Relaxed surfaces of V3Nb4Mn11 (P-3m1)

Miller indices refer to the conventional cell with roughly a = 4.7 Å, c = 11.6 Å. A slab's termination, or an adsorbate's site, needn't be the most stable one. Unless it was free, the lattice is the bulk crystal's, which may come from another functional.

A (0001) slab (22 Mn, 8 Nb and 6 V atoms, net moment 1.2 μB), relaxed in PBEsol:
36
Lattice="4.7411 0 0 0 8.2118 0 0 0 26.3012" pbc="T T F"
V 0 8.199 7.649
Nb 0 2.848 8.205
Nb 2.371 6.707 8.157
Mn 1.222 0.724 9.283
Mn 3.519 0.724 9.283
Mn 0 6.762 9.308
Mn 2.371 2.788 9.381
Mn 1.217 4.755 9.4
Mn 3.524 4.755 9.4
V 2.371 6.878 10.747
V 0 2.718 10.803
Mn 2.371 1.372 11.255
Mn 0 5.475 11.277
Nb 0 0 11.639
Nb 2.371 4.108 11.749
Mn 2.371 8.205 13.127
Mn 1.185 2.053 13.151
Mn 3.556 2.053 13.151
Mn 0 4.113 13.174
Mn 1.185 6.159 13.151
Mn 3.556 6.159 13.151
Nb 0 8.21 14.552
Nb 2.371 4.106 14.663
Mn 0 2.733 15.047
Mn 2.371 6.843 15.025
V 2.371 1.388 15.498
V 0 5.44 15.554
Mn 0 1.318 16.92
Mn 1.153 7.563 16.901
Mn 3.588 7.563 16.901
Mn 1.148 3.382 17.018
Mn 3.593 3.382 17.018
Mn 2.371 5.555 16.993
Nb 2.371 1.258 18.096
Nb 0 5.611 18.144
V 2.371 4.118 18.653

A (0001) slab (11 Mn, 4 Nb and 3 V atoms, net moment 4.1 μB), relaxed in PBEsol with the first 6 atoms held:
18
Lattice="4.7411 0 0 -2.3706 4.1059 0 0 0 24.8638" pbc="T T F"
Nb 0 0 11.189
Mn 0 2.737 11.682
V 2.371 1.369 12.095
Mn 0 1.374 13.532
Mn -1.181 3.419 13.532
Mn 1.181 3.419 13.532
Mn 2.371 1.369 7.609
V 0 2.737 7.685
Nb 0 0 8.335
Mn 2.371 0.035 9.748
Mn 1.216 2.035 9.748
Mn 3.525 2.035 9.748
Nb 2.371 1.369 14.932
V 0 0 15.469
Nb 0 2.737 16.159
Mn 1.216 0.702 17.389
Mn 3.525 0.702 17.389
Mn 2.371 2.702 17.389

A (10-10) slab (33 Mn, 12 Nb and 9 V atoms, net moment 10.9 μB), relaxed in PBEsol with the first 18 atoms held:
54
Lattice="4.7411 0 0 0 11.5212 0 0 0 26.4183" pbc="T T F"
Mn 1.185 5.761 11.496
Mn 3.556 5.761 11.496
Mn 2.371 3.821 12.18
V 2.371 8.113 12.18
Mn 0 9.55 12.175
Nb 2.371 10.963 12.18
Mn 1.189 1.971 12.862
Mn 3.552 1.971 12.862
V 0 0 13.549
Nb 0 4.314 13.549
Mn 2.371 5.761 13.549
Nb 0 7.207 13.549
Mn 1.189 9.55 14.236
Mn 3.552 9.55 14.236
Nb 2.371 0.559 14.918
Mn 0 1.971 14.922
V 2.371 3.408 14.918
Mn 2.371 7.7 14.918
Mn 1.174 6.093 7.507
Mn 3.567 6.093 7.507
Mn 2.371 9.23 7.812
Nb 0 10.997 8.074
Mn 0 3.858 8.259
V 0 8.174 8.386
Mn 1.172 1.922 8.743
Mn 3.569 1.922 8.743
V 2.371 11.496 9.25
Nb 2.371 4.272 9.39
Mn 0 5.751 9.48
Nb 2.371 7.213 9.589
Mn 1.218 9.615 10.105
Mn 3.523 9.615 10.105
Nb 0 0.55 10.786
Mn 2.371 1.956 10.811
V 0 3.391 10.826
Mn 0 7.735 10.907
Mn 1.188 5.748 15.594
Mn 3.553 5.748 15.594
Mn 0 3.81 16.206
V 0 8.094 16.32
Mn 2.371 9.523 16.28
Nb 0 10.973 16.301
Mn 1.225 1.939 16.958
Mn 3.516 1.939 16.958
Nb 2.371 4.349 17.61
Nb 2.371 7.232 17.592
Mn 0 5.662 17.711
V 2.371 0.029 17.809
Mn 1.188 9.684 18.329
Mn 3.553 9.684 18.329
Mn 0 7.675 18.522
V 0 3.333 18.666
Nb 0 0.621 19.011
Mn 2.371 2.186 19.214

A (10-11) slab (33 Mn, 12 Nb and 9 V atoms, net moment 12.9 μB), relaxed in PBEsol with the first 18 atoms held:
54
Lattice="4.7411 0 0 2.3706 12.231 0 0 0 24.9634" pbc="T T F"
Nb 4.741 1.307 11.271
V 2.371 5.345 11.258
Nb 4.741 9.541 11.3
Mn 4.741 6.701 11.736
Mn 2.371 2.67 11.757
Mn 2.371 10.87 11.779
Nb 4.741 4.032 12.243
Nb 2.371 8.029 12.214
V 4.741 12.225 12.257
Mn 1.185 1.98 13.691
Mn 3.556 1.98 13.691
Mn 2.371 4.037 13.698
Mn 1.189 6.009 13.676
Mn 3.552 6.009 13.676
V 4.741 8.096 13.691
Mn 3.552 10.183 13.706
Mn 5.931 10.183 13.706
Mn 2.371 12.154 13.684
Nb 2.371 11.089 7.49
Nb 2.371 2.507 7.575
Mn 2.371 8.079 7.633
Mn 4.741 3.98 7.727
V 4.741 6.721 7.762
Mn 2.371 0.015 7.85
Nb 4.741 9.496 8.326
V 4.741 1.354 8.532
Nb 2.371 5.318 8.452
Mn 1.166 3.368 9.83
Mn 3.575 3.368 9.83
Mn 3.529 7.415 9.809
Mn 5.953 7.415 9.809
V 2.371 9.468 9.75
Mn 3.572 11.551 9.835
Mn 5.91 11.551 9.835
Mn 2.371 1.271 9.9
Mn 4.741 5.37 9.87
V 4.741 3.993 15.098
Nb 4.741 12.168 15.09
Nb 2.371 8.125 15.162
Mn 4.741 1.36 15.617
Mn 2.371 5.411 15.616
Mn 4.741 9.513 15.63
Nb 2.371 2.657 16.138
V 2.371 10.833 16.149
Nb 4.741 6.688 16.199
Mn 1.133 0.473 17.401
Mn 3.608 0.473 17.401
Mn 1.2 4.637 17.387
Mn 3.541 4.637 17.387
Mn 3.526 8.754 17.488
Mn 5.956 8.754 17.488
Mn 4.741 2.711 17.623
Mn 4.741 10.803 17.553
V 2.371 6.847 17.812

A (01-11) slab (33 Mn, 12 Nb and 9 V atoms, net moment 9.3 μB), relaxed in PBEsol with the first 18 atoms held:
54
Lattice="4.7411 0 0 -2.3706 12.231 0 0 0 25.9135" pbc="T T F"
Nb 0 2.364 11.258
Mn 2.371 5.896 11.452
Mn -1.189 11.983 11.464
Mn 1.189 11.983 11.464
Nb 0 9.546 11.604
Mn 2.371 8.183 12.09
Nb 0 6.82 12.576
Mn 1.189 4.383 12.715
Mn 3.552 4.383 12.715
Mn 2.371 10.47 12.728
Nb 2.371 1.771 12.922
Mn 0 0.439 13.391
V 0 11.318 13.879
V 0 2.757 14.024
Mn -1.185 8.872 14.024
Mn 1.185 8.872 14.024
V 2.371 6.427 14.169
Mn 0 5.074 14.656
Nb 2.372 0.977 7.53
Mn -1.239 10.747 7.541
Mn 1.238 10.749 7.546
Nb 2.367 8.27 7.867
Mn -0.002 4.772 8.022
Mn -0.002 6.923 8.257
Mn 1.168 2.924 8.808
Mn 3.571 2.924 8.808
Nb 2.369 5.474 8.78
Mn -0.004 9.087 8.815
Nb 0.001 0.434 9.026
Mn -0.002 11.261 9.501
V 2.371 9.978 10.016
V 2.371 1.359 10.171
Mn -1.192 7.528 10.173
Mn 1.19 7.528 10.173
V -0.001 5.066 10.255
Mn 2.37 3.717 10.745
Nb 2.371 3.768 15.199
Mn 0 7.246 15.229
Mn 1.226 1.187 15.369
Mn 3.516 1.187 15.368
Nb 2.371 10.944 15.419
Mn 0 9.634 15.907
Nb 2.371 8.201 16.263
Mn 1.191 5.765 16.694
Mn 3.551 5.765 16.694
Mn 0 11.801 16.685
Nb 0 3.291 16.8
V 0.002 0.376 17.385
Mn 2.372 1.944 17.411
V 0.001 7.763 17.72
Mn -1.263 10.064 17.883
Mn 1.26 10.066 17.885
V 2.37 4.426 17.976
Mn 2.371 7.333 18.615

A (11-20) slab (55 Mn, 20 Nb and 15 V atoms, net moment 23.7 μB), relaxed in PBEsol with the first 36 atoms held:
90
Lattice="8.2118 0 0 0 11.5212 0 0 0 25.4517" pbc="T T F"
Mn 0.687 1.971 10.942
Mn 2.053 5.761 10.946
Mn 6.159 5.761 10.946
Mn 7.525 9.55 10.942
Mn 4.793 1.971 10.95
Mn 3.419 9.55 10.95
V 0 0 12.131
Nb 2.737 0.559 12.131
Mn 6.838 1.971 12.131
V 2.737 3.408 12.131
Mn 5.475 3.821 12.131
Nb 0 4.314 12.131
Mn 4.106 5.761 12.131
Nb 0 7.207 12.131
Mn 2.737 7.7 12.131
V 5.475 8.113 12.131
Mn 1.374 9.55 12.131
Nb 5.475 10.963 12.131
Mn 0.687 1.971 13.321
Mn 4.793 1.971 13.312
Mn 2.053 5.761 13.316
Mn 6.159 5.761 13.316
Mn 3.419 9.55 13.312
Mn 7.525 9.55 13.321
V 4.106 0 14.502
Nb 6.843 0.559 14.502
Mn 2.732 1.971 14.502
V 6.843 3.408 14.502
Mn 1.369 3.821 14.502
Nb 4.106 4.314 14.502
Mn 0 5.761 14.502
Nb 4.106 7.207 14.502
Mn 6.843 7.7 14.502
V 1.369 8.113 14.502
Mn 5.479 9.55 14.502
Nb 1.369 10.963 14.502
V 0 0 7.165
Nb 2.707 0.512 7.396
Mn 4.106 5.761 7.447
Nb 5.505 11.009 7.396
Mn 6.941 1.804 7.475
Nb 0.16 4.275 7.547
Nb 8.052 7.246 7.547
Mn 1.271 9.717 7.475
Mn 5.769 3.77 7.663
Mn 2.443 7.751 7.663
V 2.953 3.258 7.774
V 5.259 8.263 7.774
Mn 4.783 1.93 8.447
Mn 3.429 9.591 8.447
Mn 0.711 1.959 8.457
Mn 6.138 5.747 8.473
Mn 2.074 5.774 8.473
Mn 7.501 9.562 8.457
V 4.106 0 9.72
Nb 6.86 0.534 9.73
Nb 1.352 10.987 9.73
Mn 2.732 1.943 9.795
V 6.826 3.406 9.767
Mn 1.368 3.827 9.826
Nb 4.134 4.319 9.819
Mn 0 5.761 9.771
Nb 4.077 7.202 9.819
Mn 6.844 7.695 9.826
V 1.385 8.115 9.767
Mn 5.48 9.579 9.795
Mn 0.681 1.874 15.742
Mn 4.808 1.97 15.745
Mn 2.059 5.757 15.697
Mn 6.153 5.764 15.697
Mn 3.404 9.551 15.745
Mn 7.53 9.647 15.742
V 2.737 3.395 16.676
Nb 8.134 4.267 16.746
Nb 0.077 7.255 16.746
V 5.475 8.127 16.676
Nb 2.717 0.432 16.856
Mn 6.846 1.966 16.944
Mn 5.458 3.899 16.873
Mn 4.106 5.761 16.884
Mn 2.753 7.622 16.873
Mn 1.365 9.555 16.944
Nb 5.495 11.09 16.856
V 0 0 17.104
Mn 4.428 2.057 18.12
Mn 1.189 2.301 18.125
Mn 1.873 5.447 18.129
Mn 6.339 6.075 18.129
Mn 7.023 9.221 18.125
Mn 3.783 9.464 18.12

A (10-12) slab (44 Mn, 16 Nb and 12 V atoms, net moment 15.4 μB), relaxed in PBEsol with the first 27 atoms held:
72
Lattice="4.7411 0 0 0 14.1482 0 0 0 27.899" pbc="T T F"
Mn 1.185 1.116 11.566
Mn 3.556 1.116 11.566
Nb 0 7.338 11.799
Mn 0 3.093 12.134
Mn 0 10.19 12.156
Nb 0 12.895 12.398
Mn 1.181 4.995 12.653
Mn 3.56 4.995 12.653
V 2.371 11.363 12.987
V 2.371 6.999 13.237
Mn 2.371 14.073 13.237
V 2.371 2.635 13.488
Mn 1.181 9.002 13.822
Mn 3.56 9.002 13.822
Nb 0 1.103 14.077
Mn 0 3.808 14.318
Mn 0 10.905 14.34
Nb 0 6.659 14.676
Mn 1.185 12.881 14.909
Mn 3.556 12.881 14.909
Nb 2.371 4.955 15.142
Mn 2.371 0.71 15.478
Mn 2.371 7.807 15.5
Nb 2.371 10.512 15.741
Mn 1.189 2.612 15.996
Mn 3.552 2.612 15.996
V 0 8.98 16.33
Mn 0 8.728 7.468
Nb 0 5.62 7.7
Mn 0 0.914 7.798
Nb 0 11.564 8.098
Mn 1.249 3.386 8.318
Mn 3.492 3.386 8.318
Nb 2.371 9.758 8.497
Mn 2.371 12.612 8.681
Mn 2.371 5.387 8.839
Nb 2.371 1.06 9.119
Mn 1.204 7.385 9.254
Mn 3.537 7.385 9.254
Mn 0 2.294 9.818
V 0 9.364 9.841
V 0 13.712 9.797
V 0 4.994 10.194
Mn 1.206 11.376 10.452
Mn 3.535 11.376 10.452
Nb 2.371 3.458 10.784
Mn 2.371 6.203 10.982
Mn 2.371 13.26 11.033
Nb 2.371 9.029 11.308
V 0 4.604 16.611
Mn 0 11.692 16.564
V 0 0.305 16.842
Mn 1.177 6.618 17.131
Mn 3.564 6.618 17.131
Nb 2.371 12.901 17.343
Mn 2.371 1.441 17.673
Mn 2.371 8.588 17.678
Nb 2.371 4.161 17.987
Mn 1.168 10.517 18.293
Mn 3.573 10.517 18.293
Nb 0 2.528 18.671
Mn 0 12.473 18.783
Mn 0 5.476 18.94
Nb 0 8.179 19.012
Mn 1.144 0.198 19.313
Mn 3.597 0.198 19.313
V 2.371 6.558 19.361
V 2.371 12.178 19.786
V 2.371 2.016 20.044
Mn 2.371 9.151 20.012
Mn 1.247 4.316 20.367
Mn 3.494 4.316 20.367

A (10-14) slab (55 Mn, 20 Nb and 15 V atoms, net moment 15.8 μB), relaxed in PBEsol with the first 36 atoms held:
90
Lattice="4.7411 0 0 0 20.0618 0 0 0 25.4995" pbc="T T F"
Nb 2.371 0.693 10.907
V 0 15.757 10.932
Mn 1.189 18.262 10.931
Mn 3.552 18.262 10.931
Nb 0 2.456 11.036
Mn 1.181 4.949 11.011
Mn 3.56 4.949 11.011
V 2.371 7.453 11.01
Nb 0 9.094 10.966
Mn 1.185 11.605 10.971
Mn 3.556 11.605 10.971
Nb 2.371 14.117 10.977
Mn 0 6.57 12.134
Mn 2.371 16.587 12.106
Mn 2.371 3.263 12.194
Mn 2.371 9.925 12.15
Mn 0 13.28 12.166
V 0 19.956 12.15
Nb 2.371 5.733 13.324
Mn 1.185 8.244 13.329
Mn 3.556 8.244 13.329
Nb 0 10.756 13.335
V 2.371 12.396 13.29
Mn 1.181 14.9 13.289
Mn 3.56 14.9 13.289
Nb 0 17.394 13.265
Mn 1.189 1.588 13.369
Mn 3.552 1.588 13.369
V 0 4.092 13.368
Nb 2.371 19.156 13.394
Mn 2.371 3.208 14.492
Mn 0 6.563 14.508
Mn 2.371 9.918 14.524
Mn 0 13.226 14.464
V 2.371 16.594 14.508
Mn 0 19.963 14.552
Mn 2.371 3.566 7.295
Mn 2.371 10.293 7.33
Mn 0 12.89 7.359
Mn 2.371 16.993 7.394
Mn 0 19.725 7.465
V 0 6.866 7.58
Mn 1.213 1.602 8.546
Mn 3.528 1.602 8.546
Nb 0 4.091 8.613
Mn 1.221 8.432 8.635
Mn 3.52 8.432 8.635
Mn 1.166 14.956 8.565
Mn 3.575 14.956 8.565
Nb 2.371 5.939 8.724
Nb 2.371 12.538 8.674
Nb 0 17.36 8.699
V 2.371 19.128 8.735
V 0 10.743 8.776
V 2.371 3.272 9.748
Mn 0 19.975 9.723
Mn 0 6.622 9.777
Mn 2.371 10.002 9.785
Mn 0 13.313 9.753
Mn 2.371 16.58 9.794
Mn 1.17 4.898 15.642
Mn 3.571 4.898 15.642
Nb 2.371 7.448 15.644
V 2.371 0.787 15.699
Nb 0 2.399 15.661
V 0 9.051 15.655
Mn 1.172 11.495 15.678
Mn 3.569 11.495 15.678
Nb 2.371 13.979 15.659
Nb 0 15.699 15.702
Mn 1.19 18.308 15.707
Mn 3.551 18.308 15.707
Mn 2.371 3.313 17
Mn 0 6.561 16.995
Mn 2.371 9.87 16.954
V 0 13.121 17.034
Mn 0 19.994 16.968
Mn 2.371 16.554 17.056
V 2.371 5.693 17.726
V 0 17.492 17.66
Mn 1.261 1.51 17.869
Mn 3.48 1.51 17.869
Mn 1.245 8.111 17.917
Mn 3.496 8.111 17.917
Mn 1.158 14.924 17.908
Mn 3.583 14.924 17.908
Nb 0 4.082 17.957
Nb 0 10.473 17.974
Nb 2.371 12.233 18.019
Nb 2.371 19.109 17.961

A (01-12) slab (44 Mn, 16 Nb and 12 V atoms, net moment 7.1 μB), relaxed in PBEsol with the first 23 atoms held:
72
Lattice="4.7411 0 0 0 14.1482 0 0 0 28.1046" pbc="T T F"
Nb 2.371 1.249 12.314
Nb 2.371 5.896 12.364
V 2.371 10.578 12.387
Mn 1.181 3.589 13.164
Mn 3.56 3.589 13.164
Mn 1.185 8.266 13.196
Mn 3.556 8.266 13.196
Mn 1.189 12.942 13.227
Mn 3.552 12.942 13.227
V 0 5.953 14.004
Nb 0 10.635 14.028
Nb 0 1.134 14.077
Mn 2.371 4.785 14.842
V 2.371 2.383 14.867
Mn 2.371 7.083 14.879
Mn 2.371 9.457 14.867
Mn 2.371 11.831 14.856
Mn 2.371 14.129 14.893
Nb 0 3.632 15.658
Nb 0 8.279 15.707
V 0 12.962 15.731
Mn 1.189 5.973 16.508
Mn 3.552 5.973 16.508
Nb 0 10.265 7.603
V 2.371 11.894 7.993
Mn 2.371 4.706 8.186
Mn 2.371 9.359 8.199
Mn 2.371 7.222 8.308
Mn 2.371 13.868 8.307
Mn 2.371 2.557 8.548
Nb 0 12.931 8.965
Nb 0 3.582 9.128
V 0 8.196 9.129
Mn 1.138 1.167 9.784
Mn 3.603 1.167 9.784
Mn 1.144 5.911 9.794
Mn 3.597 5.911 9.794
Mn 1.206 10.574 9.871
Mn 3.535 10.574 9.871
V 2.371 3.575 10.641
Nb 2.371 8.281 10.72
Nb 2.371 12.88 10.709
Mn 0 2.401 11.513
Mn 0 7.076 11.535
Mn 0 9.467 11.543
Mn 0 11.726 11.53
V 0 14.115 11.506
Mn 0 4.735 11.569
Mn 1.178 1.214 16.541
Mn 3.564 1.214 16.541
Mn 1.189 10.624 16.529
Mn 3.552 10.624 16.529
Nb 2.371 13.004 17.293
Nb 2.371 3.589 17.416
V 2.371 8.278 17.352
Mn 0 0.044 18.07
Mn 0 9.432 18.18
Mn 0 11.852 18.167
Mn 0 2.407 18.252
Mn 0 7.124 18.252
V 0 4.831 18.353
V 2.371 1.121 18.931
Nb 2.371 10.681 18.986
Nb 2.371 5.987 19.07
Mn 1.313 8.386 19.776
Mn 3.428 8.386 19.776
Mn 1.294 13.155 19.818
Mn 3.447 13.155 19.818
Mn 1.331 3.313 19.86
Mn 3.41 3.313 19.86
V 0 11.106 20.22
Nb 0 0.981 20.512

A (01-13) slab (44 Mn, 16 Nb and 12 V atoms, net moment 0.4 μB), relaxed in PBEsol with the first 27 atoms held:
72
Lattice="4.7411 0 0 -2.3706 16.8661 0 0 0 25.8471" pbc="T T F"
Mn 0 2.349 11.096
Nb 0 15.485 11.07
Nb 2.371 5.945 11.251
V 0 0 11.597
Mn -1.185 8.433 11.597
Mn 1.185 8.433 11.597
Nb 0 10.921 11.943
Nb 2.371 1.381 12.124
Mn 2.371 14.517 12.098
Mn 1.181 3.843 12.493
Mn 3.56 3.843 12.493
Mn 2.371 12.257 12.518
V 0 6.326 12.848
Mn 2.371 9.932 12.999
V 0 13.538 13.151
Mn 2.371 7.608 13.481
Mn -1.181 16.021 13.506
Mn 1.181 16.021 13.506
Nb 0 1.617 13.875
Mn 2.371 5.348 13.901
Nb 0 8.944 14.056
V 2.371 2.999 14.402
Mn -1.185 11.432 14.402
Mn 1.185 11.432 14.402
Nb 2.371 13.919 14.748
Mn 2.371 0.649 14.903
Nb 0 4.38 14.929
Mn 2.372 4.158 7.422
Mn -1.223 9.947 7.838
Mn 1.214 9.944 7.83
V -0.011 7.326 7.974
Mn 2.377 2.003 8.2
Nb 2.372 12.359 8.377
Nb 0.006 3.103 8.519
Mn 0.003 15.98 8.546
V 0 13.934 8.633
Mn 1.21 5.487 8.758
Mn 3.542 5.473 8.755
Nb 2.371 7.93 9.202
Mn 0.006 11.56 9.195
Nb 2.371 15.175 9.359
Mn 1.133 0.821 9.635
Mn 3.609 0.822 9.635
Mn 0.003 9.308 9.769
V 2.37 3.32 10.032
Mn -0.001 6.937 10.31
V 2.37 10.557 10.355
Mn 0 4.637 10.685
Mn -1.169 13.017 10.684
Mn 1.168 13.019 10.685
Mn 1.17 6.834 15.31
Mn 3.571 6.835 15.31
Mn 0 15.216 15.323
V 2.371 9.304 15.643
Mn -0.001 12.947 15.804
V 2.373 16.572 15.919
Mn 0 10.528 16.211
Mn 1.214 2.171 16.382
Mn 3.528 2.171 16.382
Nb 2.371 4.659 16.642
Mn 0.001 8.28 16.793
Nb 2.37 11.904 16.806
Mn -1.279 14.457 17.261
Mn 1.274 14.45 17.261
V 0 5.917 17.363
Nb 0.003 16.818 17.419
Mn 0.001 3.885 17.481
Nb 2.372 7.463 17.621
Mn 0.002 0.918 17.744
V -0.002 12.269 17.959
Mn -1.226 9.847 18.172
Mn 1.223 9.847 18.173

A (11-21) slab (55 Mn, 20 Nb and 15 V atoms, net moment 22.4 μB), relaxed in PBEsol with the first 32 atoms held:
90
Lattice="8.2118 0 0 4.1059 11.7626 0 0 0 26.098" pbc="T T F"
Nb 10.949 10.877 10.985
Mn 2.732 0.497 11.27
V 6.843 1.905 11.56
Mn 1.369 2.309 11.643
Mn 3.419 8.161 11.632
Mn 7.525 8.159 11.641
Nb 4.106 2.792 11.742
Mn 8.212 4.209 12.034
Nb 4.106 5.626 12.325
Mn 0.687 0.259 12.427
Mn 4.793 0.257 12.435
Mn 6.843 6.109 12.425
V 9.58 6.513 12.508
Mn 5.479 7.921 12.798
Nb 9.58 9.304 13.082
Mn 2.053 3.97 13.195
Mn 6.159 3.97 13.195
V 4.106 9.852 13.195
Nb 6.843 10.399 13.307
Mn 6.838 0.019 13.592
V 2.737 1.427 13.882
Mn 5.475 1.831 13.965
Mn 3.419 7.681 13.963
Mn 7.525 7.683 13.954
Nb 8.212 2.314 14.064
Mn 4.106 3.731 14.356
Nb 8.212 5.149 14.647
Mn 2.737 5.632 14.747
Mn 8.899 11.544 14.749
V 5.475 6.035 14.83
Mn 4.793 11.542 14.757
Mn 9.585 7.443 15.12
Mn 8.025 5.273 7.466
Mn 4.427 1.38 7.721
Mn 1.214 1.659 7.764
Nb 3.96 6.588 7.928
Mn 6.524 7.091 8.138
V 9.384 7.533 8.272
Mn 5.327 8.982 8.358
V 4.006 11.001 8.355
Mn 1.987 4.751 8.482
Nb 9.522 10.416 8.454
Mn 6.099 4.904 8.56
Nb 6.779 11.317 8.678
Mn 6.882 0.945 8.855
Mn 3.377 8.749 9.186
Mn 7.585 8.683 9.166
V 2.753 2.353 9.438
Mn 5.536 2.734 9.432
Nb 8.178 3.262 9.447
Mn 4.1 4.617 9.647
Mn 4.812 0.695 10.044
Mn 0.678 0.712 10.053
Nb 8.195 6.086 10.079
Mn 2.749 6.558 10.139
V 5.48 6.981 10.232
Mn 9.607 8.432 10.503
Nb 5.445 9.797 10.728
Mn 2.058 4.489 10.88
Mn 6.146 4.462 10.904
V 8.19 10.329 10.853
Nb 5.475 8.819 15.435
Mn 2.048 3.459 15.538
Mn 6.177 3.485 15.498
V 8.24 9.381 15.541
Nb 10.978 9.891 15.644
Mn 6.816 11.26 15.887
V 6.809 0.915 16.158
Mn 1.315 1.389 16.273
Nb 4.082 1.841 16.292
Mn 3.431 7.27 16.348
Mn 7.529 7.237 16.352
Mn 8.224 3.352 16.725
Nb 4.141 4.728 16.89
Mn 6.804 5.164 17.006
V 9.585 5.598 16.958
Mn 4.764 10.913 17.162
Mn 8.849 11.058 17.219
Mn 5.479 6.934 17.539
Nb 9.654 8.428 17.716
Mn 6.078 2.89 17.772
Nb 6.918 9.225 17.941
Mn 10.945 10.952 17.946
Mn 2.221 3.083 17.993
V 4.237 8.779 18.012
V 2.569 0.267 18.079
Nb 8.116 1.445 18.412
Mn 5.196 1.029 18.593
Mn 2.932 6.391 18.623
Mn 7.947 6.565 18.668

A (11-22) slab (55 Mn, 20 Nb and 15 V atoms, net moment 23 μB), relaxed in PBEsol with the first 33 atoms held:
90
Lattice="8.2118 0 0 0 12.4586 0 0 0 25.5404" pbc="T T F"
Mn 0.687 12.024 10.882
Mn 4.793 12.027 10.874
Nb 1.369 9.236 11.011
Mn 4.106 3.523 11.224
V 4.106 9.752 11.224
Nb 6.843 10.269 11.436
Mn 3.419 7.477 11.574
Mn 7.525 7.48 11.566
Nb 0 4.861 11.774
Mn 2.737 5.317 11.962
Mn 2.732 11.575 11.974
V 5.475 5.698 12.119
Mn 2.053 3.072 12.32
Mn 6.159 3.072 12.32
V 6.843 0.446 12.521
Mn 1.369 0.827 12.678
Mn 1.374 7.028 12.666
Nb 4.106 1.283 12.865
Mn 0.687 11.125 13.066
Mn 4.793 11.122 13.074
Nb 5.475 8.333 13.203
Mn 0 2.621 13.416
V 0 8.85 13.416
Nb 2.737 9.367 13.629
Mn 3.419 6.578 13.758
Mn 7.525 6.575 13.766
Nb 4.106 3.959 13.967
Mn 6.843 4.415 14.154
Mn 6.838 10.673 14.166
V 1.369 4.796 14.311
Mn 2.053 2.17 14.512
Mn 6.159 2.17 14.512
V 2.737 12.002 14.713
Mn 3.151 6.891 7.545
Nb 0.125 6.488 7.6
Mn 5.918 4.986 7.792
Mn 2.114 4.989 8.05
Mn 2.791 0.849 8.06
V 5.743 7.576 8.146
Mn 1.239 2.688 8.394
V 6.767 2.319 8.464
Nb 4.035 3.042 8.57
Mn 1.452 8.55 8.587
Mn 4.807 0.434 8.669
Mn 0.624 0.549 8.714
Nb 5.436 10.262 8.85
V 8.171 10.666 8.83
Mn 8.151 4.399 8.957
Mn 3.515 8.401 9.238
Nb 2.679 11.103 9.234
Mn 7.54 8.514 9.321
Mn 6.849 0.012 9.676
Nb 4.118 5.731 9.694
Mn 6.875 6.192 9.82
V 1.394 6.616 9.959
Mn 6.162 3.996 10.12
Mn 2.031 3.926 10.151
V 2.761 1.27 10.304
Mn 5.492 7.958 10.531
Mn 5.456 1.729 10.569
Nb 0.022 2.164 10.745
Mn 5.456 6.152 14.831
Mn 5.486 12.438 14.843
Nb 0.007 0.407 15.004
Mn 0.724 10.177 15.27
Mn 4.791 10.211 15.279
Nb 1.364 7.439 15.426
Mn 4.119 1.744 15.706
V 4.113 8.006 15.653
Nb 6.859 8.419 15.802
Mn 3.392 5.692 16.005
Mn 7.501 5.688 16.02
Nb 0.008 3.055 16.148
Mn 2.687 3.524 16.291
V 5.436 3.957 16.297
Mn 2.758 9.709 16.492
Mn 2.083 1.234 16.682
V 6.889 11.204 16.694
Mn 6.133 1.418 16.798
Mn 1.422 11.492 16.993
Mn 1.353 5.216 17.147
Nb 4.134 11.941 17.105
Nb 5.505 6.548 17.512
Mn 0.539 9.256 17.526
Mn 5.112 9.369 17.626
Mn 8.117 0.549 17.654
V 0.133 6.741 17.895
Nb 2.803 7.417 17.913
Mn 6.923 4.301 18.095
Mn 3.829 4.626 18.163

A (10-13) slab (44 Mn, 16 Nb and 12 V atoms, net moment 11.7 μB), relaxed in PBEsol with the first 27 atoms held:
72
Lattice="4.7411 0 0 2.3706 16.8661 0 0 0 25.8068" pbc="T T F"
Mn 4.741 7.527 11.049
Nb 4.741 16.814 10.968
V 2.371 15.196 11.241
Mn 2.371 4.261 11.571
Mn 3.56 12.717 11.592
Mn 5.922 12.717 11.592
Mn 4.741 0.936 12.024
Nb 4.741 10.251 11.965
Nb 2.371 8.488 12.084
Mn 1.189 6.022 12.456
Mn 3.552 6.022 12.456
Mn 4.741 14.478 12.477
V 4.741 3.543 12.807
Mn 2.371 11.212 12.999
Nb 2.371 1.925 13.081
V 4.741 7.87 13.427
Mn 3.556 16.303 13.427
Mn 5.926 16.303 13.427
Nb 2.371 13.816 13.772
Mn 2.371 4.528 13.854
V 4.741 12.197 14.046
Mn 4.741 1.262 14.376
Mn 3.552 9.718 14.397
Mn 5.931 9.718 14.397
Nb 2.371 7.252 14.77
Mn 4.741 14.804 14.829
Nb 4.741 5.489 14.888
Mn 4.774 0.43 7.295
Mn 1.078 5.46 7.825
Nb 2.479 7.844 7.778
Mn 3.468 5.398 7.867
V 4.743 14.14 7.898
Mn 2.371 10.794 8.128
Nb 4.785 2.924 8.248
V 2.398 1.231 8.56
Mn 3.545 15.819 8.749
Mn 5.948 15.812 8.747
Mn 4.824 7.188 8.826
Mn 2.37 3.864 9.115
Nb 2.372 13.391 9.188
Nb 4.738 11.56 9.329
Mn 3.586 9.073 9.645
Mn 5.894 9.07 9.62
Mn 4.741 0.661 9.705
V 2.382 6.538 10.049
Mn 4.741 14.213 10.155
Nb 4.742 4.874 10.295
Mn 1.199 2.437 10.643
Mn 3.532 2.442 10.636
V 2.365 10.879 10.566
Mn 1.176 3.011 15.266
Mn 3.552 3.021 15.276
Mn 2.346 11.528 15.292
V 2.378 0.588 15.588
Mn 4.747 8.196 15.838
Nb 2.394 15.844 15.838
Mn 3.526 13.31 16.278
Mn 5.882 13.296 16.281
V 2.376 4.836 16.37
Nb 4.716 10.902 16.484
V 2.38 9.18 16.714
Mn 4.739 1.574 16.783
Mn 4.848 15.171 17.107
Mn 1.243 6.696 17.24
Mn 3.545 6.768 17.206
Nb 4.751 4.151 17.475
Nb 2.359 2.392 17.631
Mn 2.342 11.494 17.754
Mn 4.944 8.807 18.048
V 2.552 14.416 17.983
Mn 1.132 0.028 18.081
Mn 5.883 16.854 18.085
